Relaxed structures: I41md NbAs(101) on C2/m MnPS3(001)

6 cells of NbAs(101) on 4 of MnPS3(001), with [010] along [010]; the film is strained by +0.8% and −1.3% in the plane and +0.2% along its normal. The learned potential PET-MAD placed the film on the substrate, for up to three pairs of terminations. DFT then relaxed up to 6 Å on each side of the interface, with the rest of the substrate held and the rest of the film rigid, and the same atoms of each slab alone.

The interface (48 As, 24 Mn, 48 Nb, 24 P and 72 S atoms), relaxed in r2SCAN+rVV10:
216
Lattice="0 -10.4383 0 12.0548 0 0 0 0 44.8" pbc="T T F"
S 0.018 -8.742 6.622
S 6.046 -8.742 6.622
S 3.032 -6.915 6.622
S 9.059 -6.915 6.622
S 0.094 -5.219 6.63
S 6.121 -5.219 6.63
S 3.032 -3.523 6.622
S 9.059 -3.523 6.622
S 0.018 -1.696 6.622
S 6.046 -1.696 6.622
S 3.108 0 6.63
S 9.135 0 6.63
P 2.055 -5.219 7.142
P 8.082 -5.219 7.142
P 5.069 0 7.142
P 11.096 0 7.142
Mn 2.052 -8.694 8.239
Mn 8.08 -8.694 8.239
Mn 5.066 -6.963 8.239
Mn 11.093 -6.963 8.239
Mn 5.066 -3.475 8.239
Mn 11.093 -3.475 8.239
Mn 2.052 -1.744 8.239
Mn 8.08 -1.744 8.239
P 2.05 -5.219 9.336
P 8.077 -5.219 9.336
P 5.063 0 9.336
P 11.091 0 9.336
S 4.011 -5.219 9.848
S 10.038 -5.219 9.848
S 0.997 0 9.848
S 7.024 0 9.848
S 4.086 -8.742 9.856
S 10.114 -8.742 9.856
S 1.073 -6.915 9.856
S 7.1 -6.915 9.856
S 1.073 -3.523 9.856
S 7.1 -3.523 9.856
S 4.086 -1.696 9.856
S 10.114 -1.696 9.856
S 2.006 -8.742 13.119
S 8.033 -8.742 13.119
S 5.019 -6.915 13.119
S 11.047 -6.915 13.119
S 2.081 -5.219 13.127
S 8.109 -5.219 13.127
S 5.019 -3.523 13.119
S 11.047 -3.523 13.119
S 2.006 -1.696 13.119
S 8.033 -1.696 13.119
S 5.095 0 13.127
S 11.123 0 13.127
P 4.043 -5.219 13.639
P 10.07 -5.219 13.639
P 1.029 0 13.639
P 7.056 0 13.639
Mn 4.04 -8.694 14.736
Mn 10.067 -8.694 14.736
Mn 1.026 -6.963 14.736
Mn 7.054 -6.963 14.736
Mn 1.026 -3.475 14.736
Mn 7.054 -3.475 14.736
Mn 4.04 -1.744 14.736
Mn 10.067 -1.744 14.736
P 4.037 -5.219 15.833
P 10.065 -5.219 15.833
P 1.023 0 15.833
P 7.051 0 15.833
S 5.998 -5.219 16.345
S 12.026 -5.219 16.345
S 2.985 0 16.345
S 9.012 0 16.345
S 0.047 -8.742 16.353
S 6.074 -8.742 16.353
S 3.06 -6.915 16.353
S 9.088 -6.915 16.353
S 3.06 -3.523 16.353
S 9.088 -3.523 16.353
S 0.047 -1.696 16.353
S 6.074 -1.696 16.353
S 10 -8.732 19.511
S 10.166 -5.219 19.549
S 9.997 -1.706 19.514
S 6.96 -6.915 19.56
S 6.96 -3.525 19.56
S 7.038 -0.002 19.563
S 1.06 -6.925 19.695
S 4.011 -5.221 19.679
S 1.059 -3.515 19.694
S 3.904 -8.748 19.762
S 3.9 -1.685 19.766
S 1.011 -0.003 19.766
P 9.017 -10.437 20.027
P 5.994 -5.22 20.143
P 0.052 -5.22 20.155
P 2.95 -10.435 20.366
Mn 9.002 -6.943 21.072
Mn 9.001 -3.497 21.073
Mn 6.018 -8.698 21.194
Mn 11.979 -8.651 21.19
Mn 11.978 -1.79 21.192
Mn 6.018 -1.743 21.194
Mn 3.011 -6.931 21.365
Mn 3.01 -3.509 21.363
P 9.057 0 22.223
P 6.021 -5.223 22.35
P 12.007 -5.223 22.361
P 3.046 -0.006 22.608
S 10.975 -6.929 22.737
S 10.976 -3.516 22.736
S 11.023 0.001 22.711
S 8.096 -8.736 22.766
S 5.044 -6.953 22.797
S 8.025 -5.221 22.766
S 5.046 -3.492 22.796
S 8.094 -1.701 22.769
S 5.057 -0.002 22.856
S 1.895 -5.222 23.084
S 2.099 -8.733 23.231
S 2.095 -1.717 23.232
As 5.951 -8.696 25.675
As 11.947 -6.987 25.703
As 5.945 -5.227 25.651
As 11.948 -3.467 25.703
As 5.951 -1.759 25.675
As 11.945 -0.008 25.706
Nb 1.766 -8.716 26.018
Nb 1.725 -5.226 26.031
Nb 1.766 -1.737 26.018
Nb 7.776 -6.961 26.193
Nb 7.776 -3.495 26.193
Nb 7.759 -0.009 26.19
Nb 10.577 -8.711 26.989
Nb 4.567 -6.967 26.957
Nb 10.582 -5.227 26.983
Nb 4.567 -3.488 26.957
Nb 10.577 -1.743 26.989
Nb 4.571 -0.009 26.956
As 2.165 -6.967 27.931
As 2.165 -3.487 27.931
As 2.168 -0.008 27.936
As 8.201 -8.706 28.022
As 8.204 -5.228 28.026
As 8.201 -1.749 28.022
As 4.933 -8.707 28.87
As 10.974 -6.967 28.891
As 4.932 -5.228 28.868
As 10.974 -3.488 28.891
As 4.933 -1.748 28.869
As 10.974 -0.008 28.896
Nb 0.791 -8.707 29.397
Nb 6.804 -6.966 29.407
Nb 0.791 -5.227 29.392
Nb 6.804 -3.489 29.407
Nb 0.791 -1.747 29.397
Nb 6.805 -0.008 29.406
Nb 9.574 -8.707 30.242
Nb 3.536 -6.967 30.211
Nb 9.575 -5.228 30.243
Nb 3.536 -3.488 30.211
Nb 9.574 -1.748 30.242
Nb 3.538 -0.009 30.214
As 7.213 -8.706 31.334
As 1.185 -6.966 31.334
As 7.213 -5.226 31.334
As 1.185 -3.487 31.334
As 7.213 -1.747 31.334
As 1.185 -0.007 31.334
As 3.962 -8.708 32.153
As 9.989 -6.968 32.153
As 3.962 -5.229 32.153
As 9.989 -3.489 32.153
As 3.962 -1.749 32.153
As 9.989 -0.009 32.153
Nb 11.857 -8.708 32.728
Nb 5.83 -6.968 32.728
Nb 11.857 -5.228 32.728
Nb 5.83 -3.489 32.728
Nb 11.857 -1.749 32.728
Nb 5.83 -0.009 32.728
Nb 8.611 -8.706 33.558
Nb 2.583 -6.966 33.558
Nb 8.611 -5.226 33.558
Nb 2.583 -3.487 33.558
Nb 8.611 -1.747 33.558
Nb 2.583 -0.007 33.558
As 6.224 -8.71 34.622
As 0.197 -6.97 34.622
As 6.224 -5.23 34.622
As 0.197 -3.49 34.622
As 6.224 -1.751 34.622
As 0.197 -0.011 34.622
As 2.976 -8.707 35.534
As 9.004 -6.967 35.534
As 2.976 -5.228 35.534
As 9.004 -3.488 35.534
As 2.976 -1.748 35.534
As 9.004 -0.009 35.534
Nb 10.926 -8.709 36.085
Nb 4.898 -6.97 36.085
Nb 10.926 -5.23 36.085
Nb 4.898 -3.49 36.085
Nb 10.926 -1.75 36.085
Nb 4.898 -0.011 36.085
Nb 7.497 -8.707 36.769
Nb 1.469 -6.967 36.769
Nb 7.497 -5.227 36.769
Nb 1.469 -3.487 36.769
Nb 7.497 -1.748 36.769
Nb 1.469 -0.008 36.769
As 5.345 -8.717 38.038
As 11.372 -6.977 38.038
As 5.345 -5.238 38.038
As 11.372 -3.498 38.038
As 5.345 -1.758 38.038
As 11.372 -0.018 38.038

The strained slab of I41md NbAs(101) alone (48 As and 48 Nb atoms), relaxed in r2SCAN+rVV10:
96
Lattice="0 -10.4383 0 12.0548 0 0 0 0 25.6" pbc="T T F"
As 5.896 -8.71 6.583
As 11.923 -6.97 6.583
As 5.896 -5.231 6.583
As 11.923 -3.491 6.583
As 5.896 -1.751 6.583
As 11.922 -0.011 6.583
Nb 1.675 -8.71 7.197
Nb 7.703 -6.97 7.197
Nb 1.675 -5.23 7.197
Nb 7.703 -3.49 7.197
Nb 1.675 -1.751 7.197
Nb 7.703 -0.011 7.197
Nb 10.562 -8.71 7.946
Nb 4.535 -6.97 7.946
Nb 10.562 -5.231 7.946
Nb 4.535 -3.491 7.946
Nb 10.562 -1.751 7.946
Nb 4.535 -0.011 7.946
As 8.189 -8.71 9.017
As 2.162 -6.97 9.017
As 8.189 -5.23 9.017
As 2.162 -3.49 9.017
As 8.189 -1.751 9.017
As 2.162 -0.011 9.017
As 4.927 -8.71 9.862
As 10.954 -6.97 9.862
As 4.927 -5.231 9.862
As 10.954 -3.491 9.862
As 4.927 -1.751 9.862
As 10.954 -0.011 9.862
Nb 0.769 -8.71 10.408
Nb 6.796 -6.97 10.408
Nb 0.769 -5.23 10.408
Nb 6.796 -3.49 10.408
Nb 0.769 -1.751 10.408
Nb 6.796 -0.011 10.408
Nb 9.564 -8.71 11.236
Nb 3.536 -6.971 11.236
Nb 9.564 -5.231 11.236
Nb 3.536 -3.491 11.236
Nb 9.564 -1.751 11.236
Nb 3.536 -0.012 11.236
As 7.205 -8.709 12.343
As 1.177 -6.969 12.343
As 7.205 -5.229 12.343
As 1.177 -3.49 12.343
As 7.205 -1.75 12.343
As 1.177 -0.01 12.343
As 3.954 -8.711 13.161
As 9.981 -6.971 13.161
As 3.954 -5.232 13.161
As 9.981 -3.492 13.161
As 3.954 -1.752 13.161
As 9.981 -0.013 13.161
Nb 11.849 -8.711 13.737
Nb 5.822 -6.971 13.737
Nb 11.849 -5.231 13.737
Nb 5.822 -3.492 13.737
Nb 11.849 -1.752 13.737
Nb 5.822 -0.012 13.737
Nb 8.603 -8.709 14.566
Nb 2.575 -6.969 14.566
Nb 8.603 -5.23 14.566
Nb 2.575 -3.49 14.566
Nb 8.603 -1.75 14.566
Nb 2.575 -0.01 14.566
As 6.216 -8.713 15.631
As 0.189 -6.973 15.631
As 6.216 -5.233 15.631
As 0.189 -3.494 15.631
As 6.216 -1.754 15.631
As 0.189 -0.014 15.631
As 2.968 -8.71 16.543
As 8.996 -6.971 16.543
As 2.968 -5.231 16.543
As 8.996 -3.491 16.543
As 2.968 -1.751 16.543
As 8.996 -0.012 16.543
Nb 10.918 -8.712 17.094
Nb 4.89 -6.973 17.094
Nb 10.918 -5.233 17.094
Nb 4.89 -3.493 17.094
Nb 10.918 -1.753 17.094
Nb 4.89 -0.014 17.094
Nb 7.489 -8.71 17.778
Nb 1.461 -6.97 17.778
Nb 7.489 -5.23 17.778
Nb 1.461 -3.491 17.778
Nb 7.489 -1.751 17.778
Nb 1.461 -0.011 17.778
As 5.337 -8.72 19.047
As 11.364 -6.98 19.047
As 5.337 -5.241 19.047
As 11.364 -3.501 19.047
As 5.337 -1.761 19.047
As 11.364 -0.022 19.047

The interface (48 As, 24 Mn, 48 Nb, 24 P and 72 S atoms), relaxed in r2SCAN+rVV10:
216
Lattice="0 -10.4383 0 12.0548 0 0 0 0 44.8" pbc="T T F"
S 0.018 -8.742 6.878
S 6.046 -8.742 6.878
S 3.032 -6.915 6.878
S 9.059 -6.915 6.878
S 0.094 -5.219 6.886
S 6.121 -5.219 6.886
S 3.032 -3.523 6.878
S 9.059 -3.523 6.878
S 0.018 -1.696 6.878
S 6.046 -1.696 6.878
S 3.108 0 6.886
S 9.135 0 6.886
P 2.055 -5.219 7.398
P 8.082 -5.219 7.398
P 5.069 0 7.398
P 11.096 0 7.398
Mn 2.052 -8.694 8.495
Mn 8.08 -8.694 8.495
Mn 5.066 -6.963 8.495
Mn 11.093 -6.963 8.495
Mn 5.066 -3.475 8.495
Mn 11.093 -3.475 8.495
Mn 2.052 -1.744 8.495
Mn 8.08 -1.744 8.495
P 2.05 -5.219 9.592
P 8.077 -5.219 9.592
P 5.063 0 9.592
P 11.091 0 9.592
S 4.086 -8.742 10.112
S 10.114 -8.742 10.112
S 1.073 -6.915 10.112
S 7.1 -6.915 10.112
S 4.011 -5.219 10.104
S 10.038 -5.219 10.104
S 1.073 -3.523 10.112
S 7.1 -3.523 10.112
S 4.086 -1.696 10.112
S 10.114 -1.696 10.112
S 0.997 0 10.104
S 7.024 0 10.104
S 2.006 -8.742 13.375
S 8.033 -8.742 13.375
S 5.019 -6.915 13.375
S 11.047 -6.915 13.375
S 2.081 -5.219 13.383
S 8.109 -5.219 13.383
S 5.019 -3.523 13.375
S 11.047 -3.523 13.375
S 2.006 -1.696 13.375
S 8.033 -1.696 13.375
S 5.095 0 13.383
S 11.123 0 13.383
P 4.043 -5.219 13.895
P 10.07 -5.219 13.895
P 1.029 0 13.895
P 7.056 0 13.895
Mn 4.04 -8.694 14.992
Mn 10.067 -8.694 14.992
Mn 1.026 -6.963 14.992
Mn 7.054 -6.963 14.992
Mn 1.026 -3.475 14.992
Mn 7.054 -3.475 14.992
Mn 4.04 -1.744 14.992
Mn 10.067 -1.744 14.992
P 4.037 -5.219 16.089
P 10.065 -5.219 16.089
P 1.023 0 16.089
P 7.051 0 16.089
S 0.047 -8.742 16.609
S 6.074 -8.742 16.609
S 3.06 -6.915 16.609
S 9.088 -6.915 16.609
S 5.998 -5.219 16.601
S 12.026 -5.219 16.601
S 3.06 -3.523 16.609
S 9.088 -3.523 16.609
S 0.047 -1.696 16.609
S 6.074 -1.696 16.609
S 2.985 0 16.601
S 9.012 0 16.601
S 3.998 -8.736 19.84
S 0.976 -6.922 19.847
S 4.065 -5.212 19.842
S 3.993 -1.695 19.846
S 10.016 -8.743 19.861
S 7.006 -6.92 19.856
S 10.088 -5.226 19.859
S 0.971 -3.517 19.852
S 7.012 -3.517 19.851
S 10.021 -1.704 19.852
S 1.043 -0.001 19.863
S 7.072 0 19.867
P 3.013 -10.432 20.364
P 6.028 -5.215 20.365
P 12.053 -5.223 20.372
P 9.039 -0.007 20.376
Mn 3.01 -6.95 21.441
Mn 3.005 -3.471 21.449
Mn 6.023 -8.691 21.479
Mn 12.049 -8.701 21.475
Mn 9.032 -6.968 21.472
Mn 9.037 -3.487 21.463
Mn 6.022 -1.74 21.473
Mn 12.049 -1.746 21.481
P 3.018 -10.426 22.56
P 6.015 -5.214 22.563
P 12.044 -5.224 22.572
P 9.038 -0.012 22.576
S 4.974 -10.423 23.088
S 8.059 -8.751 23.109
S 2.045 -8.718 23.069
S 5.011 -6.903 23.066
S 11.058 -6.932 23.075
S 1.966 -5.205 23.061
S 7.982 -5.232 23.084
S 5.019 -3.51 23.055
S 11.048 -3.533 23.087
S 2.039 -1.686 23.091
S 8.063 -1.721 23.086
S 10.998 -0.016 23.1
As 0.629 -9.322 26.021
As 6.67 -7.586 26.012
As 0.632 -5.85 26.035
As 6.669 -4.096 26.024
As 0.633 -2.375 26.021
As 6.666 -0.627 26.011
As 9.371 -9.328 26.747
As 9.373 -5.846 26.747
As 3.35 -4.106 26.743
As 3.349 -0.625 26.736
As 3.348 -7.586 26.751
As 9.37 -2.366 26.755
Nb 5.236 -9.314 27.341
Nb 5.238 -5.839 27.342
Nb 11.255 -4.113 27.348
Nb 5.234 -2.356 27.349
Nb 11.259 -0.638 27.34
Nb 11.254 -7.596 27.351
Nb 1.99 -9.323 28.131
Nb 8.018 -7.59 28.133
Nb 1.993 -5.842 28.136
Nb 8.018 -4.112 28.138
Nb 1.994 -2.36 28.13
Nb 8.013 -0.63 28.134
As 11.674 -9.331 29.281
As 5.648 -7.583 29.28
As 11.675 -5.848 29.283
As 5.647 -4.105 29.281
As 11.676 -2.367 29.28
As 5.646 -0.622 29.281
As 8.412 -9.327 30.116
As 2.384 -7.585 30.116
As 8.412 -5.848 30.118
As 2.385 -4.104 30.115
As 8.411 -2.367 30.117
As 2.384 -0.625 30.115
Nb 4.255 -9.324 30.679
Nb 10.283 -7.588 30.68
Nb 4.254 -5.845 30.679
Nb 10.283 -4.107 30.68
Nb 4.255 -2.365 30.679
Nb 10.282 -0.628 30.68
Nb 1.002 -9.325 31.504
Nb 7.03 -7.586 31.504
Nb 1.002 -5.846 31.504
Nb 7.03 -4.106 31.504
Nb 1.002 -2.367 31.504
Nb 7.03 -0.627 31.504
As 10.698 -9.325 32.611
As 4.671 -7.585 32.611
As 10.698 -5.846 32.611
As 4.671 -4.106 32.611
As 10.698 -2.366 32.611
As 4.671 -0.626 32.611
As 7.365 -9.327 33.436
As 1.338 -7.587 33.436
As 7.365 -5.848 33.436
As 1.338 -4.108 33.436
As 7.365 -2.368 33.436
As 1.338 -0.629 33.436
Nb 3.228 -9.325 33.918
Nb 9.255 -7.586 33.918
Nb 3.228 -5.846 33.918
Nb 9.255 -4.106 33.918
Nb 3.228 -2.366 33.918
Nb 9.255 -0.627 33.918
Nb 0.009 -9.325 34.881
Nb 6.036 -7.585 34.881
Nb 0.009 -5.845 34.881
Nb 6.036 -4.106 34.881
Nb 0.009 -2.366 34.881
Nb 6.036 -0.626 34.881
As 9.624 -9.327 35.764
As 3.596 -7.587 35.764
As 9.624 -5.847 35.764
As 3.596 -4.108 35.764
As 9.624 -2.368 35.764
As 3.596 -0.628 35.764
As 6.438 -9.326 36.943
As 0.411 -7.586 36.943
As 6.438 -5.847 36.943
As 0.411 -4.107 36.943
As 6.438 -2.367 36.943
As 0.411 -0.627 36.943
Nb 2.439 -9.326 37.272
Nb 8.466 -7.587 37.272
Nb 2.439 -5.847 37.272
Nb 8.466 -4.107 37.272
Nb 2.439 -2.367 37.272
Nb 8.466 -0.628 37.272
Nb 10.709 -9.321 37.961
Nb 4.682 -7.581 37.961
Nb 10.709 -5.842 37.961
Nb 4.682 -4.102 37.961
Nb 10.709 -2.362 37.961
Nb 4.682 -0.622 37.961

The strained slab of I41md NbAs(101) alone (48 As and 48 Nb atoms), relaxed in r2SCAN+rVV10:
96
Lattice="0 -10.4383 0 12.0548 0 0 0 0 25.6" pbc="T T F"
As 0.686 -9.325 6.834
As 6.713 -7.586 6.834
As 0.686 -5.846 6.834
As 6.713 -4.106 6.834
As 0.686 -2.366 6.834
As 6.713 -0.626 6.834
As 9.407 -9.325 7.621
As 3.38 -7.586 7.621
As 9.407 -5.846 7.621
As 3.38 -4.106 7.621
As 9.407 -2.366 7.622
As 3.38 -0.627 7.621
Nb 5.271 -9.325 8.181
Nb 11.299 -7.585 8.181
Nb 5.271 -5.846 8.181
Nb 11.299 -4.106 8.181
Nb 5.271 -2.366 8.181
Nb 11.299 -0.627 8.181
Nb 2.006 -9.325 8.983
Nb 8.033 -7.585 8.984
Nb 2.006 -5.846 8.983
Nb 8.033 -4.106 8.984
Nb 2.006 -2.366 8.984
Nb 8.033 -0.627 8.983
As 11.697 -9.325 10.125
As 5.669 -7.585 10.125
As 11.697 -5.846 10.125
As 5.669 -4.106 10.125
As 11.697 -2.366 10.125
As 5.669 -0.627 10.125
As 8.434 -9.325 10.966
As 2.407 -7.586 10.965
As 8.434 -5.846 10.966
As 2.407 -4.106 10.965
As 8.434 -2.366 10.965
As 2.407 -0.627 10.966
Nb 4.276 -9.325 11.526
Nb 10.303 -7.585 11.526
Nb 4.276 -5.846 11.526
Nb 10.303 -4.106 11.526
Nb 4.276 -2.366 11.526
Nb 10.303 -0.626 11.526
Nb 1.027 -9.325 12.35
Nb 7.054 -7.586 12.35
Nb 1.027 -5.846 12.35
Nb 7.054 -4.106 12.35
Nb 1.027 -2.366 12.35
Nb 7.054 -0.627 12.35
As 10.723 -9.325 13.458
As 4.696 -7.585 13.458
As 10.723 -5.846 13.458
As 4.696 -4.106 13.458
As 10.723 -2.366 13.458
As 4.696 -0.626 13.458
As 7.389 -9.327 14.283
As 1.362 -7.587 14.283
As 7.389 -5.848 14.283
As 1.362 -4.108 14.283
As 7.389 -2.368 14.283
As 1.362 -0.628 14.283
Nb 3.253 -9.325 14.765
Nb 9.28 -7.585 14.765
Nb 3.253 -5.846 14.765
Nb 9.28 -4.106 14.765
Nb 3.253 -2.366 14.765
Nb 9.28 -0.627 14.765
Nb 0.034 -9.325 15.727
Nb 6.061 -7.585 15.727
Nb 0.034 -5.845 15.727
Nb 6.061 -4.105 15.727
Nb 0.034 -2.366 15.727
Nb 6.061 -0.626 15.727
As 9.648 -9.327 16.611
As 3.621 -7.587 16.611
As 9.648 -5.847 16.611
As 3.621 -4.107 16.611
As 9.648 -2.368 16.611
As 3.621 -0.628 16.611
As 6.463 -9.326 17.79
As 0.435 -7.586 17.79
As 6.463 -5.846 17.79
As 0.435 -4.107 17.79
As 6.463 -2.367 17.79
As 0.435 -0.627 17.79
Nb 2.463 -9.326 18.119
Nb 8.491 -7.586 18.119
Nb 2.463 -5.847 18.119
Nb 8.491 -4.107 18.119
Nb 2.463 -2.367 18.119
Nb 8.491 -0.627 18.119
Nb 10.734 -9.321 18.808
Nb 4.707 -7.581 18.808
Nb 10.734 -5.841 18.808
Nb 4.707 -4.102 18.808
Nb 10.734 -2.362 18.808
Nb 4.707 -0.622 18.808
